Relaxed surfaces of SnSbSc2Ni2 (P-4m2)

Miller indices refer to the conventional cell with roughly a = 4.3 Å, c = 6.1 Å. A slab's termination, or an adsorbate's site, needn't be the most stable one. Unless it was free, the lattice is the bulk crystal's, which may come from another functional.

A (001) slab (4 Ni, 2 Sb, 4 Sc and 2 Sn atoms), relaxed in RPBE with the first 8 atoms held:
12
Lattice="4.3813 0 0 0 4.3813 0 0 0 25.8054" pbc="T T F"
Sb 2.191 2.191 6.188
Sc 0 0 6.262
Ni 2.191 0 7.727
Sn 0 0 9.309
Sc 2.191 2.191 9.309
Ni 0 2.191 10.887
Sc 0 0 12.419
Sb 2.191 2.191 12.419
Ni 2.191 0 13.966
Sc 2.191 2.191 15.475
Sn 0 0 15.579
Ni 0 2.191 16.912

A (001) slab with C added as an adsorbate (1 C, 8 Ni, 4 Sb, 8 Sc and 4 Sn atoms), relaxed in RPBE with the first 16 atoms held:
25
Lattice="4.3813 4.3813 0 -4.3813 4.3813 0 0 0 25.8054" pbc="T T F"
Sb -2.191 2.191 6.188
Sb 2.191 2.191 6.188
Sc 0 0 6.262
Sc 0 4.381 6.262
Ni -2.191 4.381 7.727
Ni 2.191 4.381 7.727
Sn 0 0 9.309
Sc -2.191 2.191 9.309
Sc 2.191 2.191 9.309
Sn 0 4.381 9.309
Ni 0 2.191 10.887
Ni 0 6.572 10.887
Sc 0 0 12.419
Sb -2.191 2.191 12.419
Sb 2.191 2.191 12.419
Sc 0 4.381 12.419
Ni -2.191 4.317 13.98
Ni 2.19 4.445 13.98
Sc 2.19 2.191 15.33
Sc 2.189 6.572 15.474
Sn -0.001 0.001 15.688
Sn -0.001 4.381 15.688
Ni 0.506 2.191 17.151
Ni -0.508 6.572 17.15
C 2.19 2.191 17.645

A (001) slab with C added as an adsorbate (1 C, 8 Ni, 4 Sb, 8 Sc and 4 Sn atoms), relaxed in RPBE with the first 16 atoms held:
25
Lattice="4.3813 4.3813 0 -4.3813 4.3813 0 0 0 25.8054" pbc="T T F"
Sb -2.191 2.191 6.188
Sb 2.191 2.191 6.188
Sc 0 0 6.262
Sc 0 4.381 6.262
Ni -2.191 4.381 7.727
Ni 2.191 4.381 7.727
Sn 0 0 9.309
Sc -2.191 2.191 9.309
Sc 2.191 2.191 9.309
Sn 0 4.381 9.309
Ni 0 2.191 10.887
Ni 0 6.572 10.887
Sc 0 0 12.419
Sb -2.191 2.191 12.419
Sb 2.191 2.191 12.419
Sc 0 4.381 12.419
Ni -2.193 4.382 13.985
Ni 2.192 4.382 13.985
Sn 0 4.168 15.375
Sn -0.001 0.144 15.531
Sc -2.01 6.577 15.618
Sc 2.01 6.578 15.617
C 0.001 6.937 16.513
Ni 0 2.277 17.01
Ni -0.012 5.454 17.483

A (001) slab (8 Ni, 4 Sb, 8 Sc and 4 Sn atoms), relaxed in RPBE with the first 16 atoms held:
24
Lattice="4.3813 4.3813 0 -4.3813 4.3813 0 0 0 25.8054" pbc="T T F"
Sb -2.191 2.191 6.188
Sb 2.191 2.191 6.188
Sc 0 0 6.262
Sc 0 4.381 6.262
Ni -2.191 4.381 7.727
Ni 2.191 4.381 7.727
Sn 0 0 9.309
Sc -2.191 2.191 9.309
Sc 2.191 2.191 9.309
Sn 0 4.381 9.309
Ni 0 2.191 10.887
Ni 0 6.572 10.887
Sc 0 0 12.419
Sb -2.191 2.191 12.419
Sb 2.191 2.191 12.419
Sc 0 4.381 12.419
Ni -2.19 4.375 13.963
Ni 2.191 4.387 13.963
Sc -2.189 2.191 15.481
Sc 2.19 2.191 15.474
Sn -4.381 4.38 15.58
Sn 0 4.383 15.58
Ni 0.006 2.191 16.915
Ni -0.006 6.572 16.917
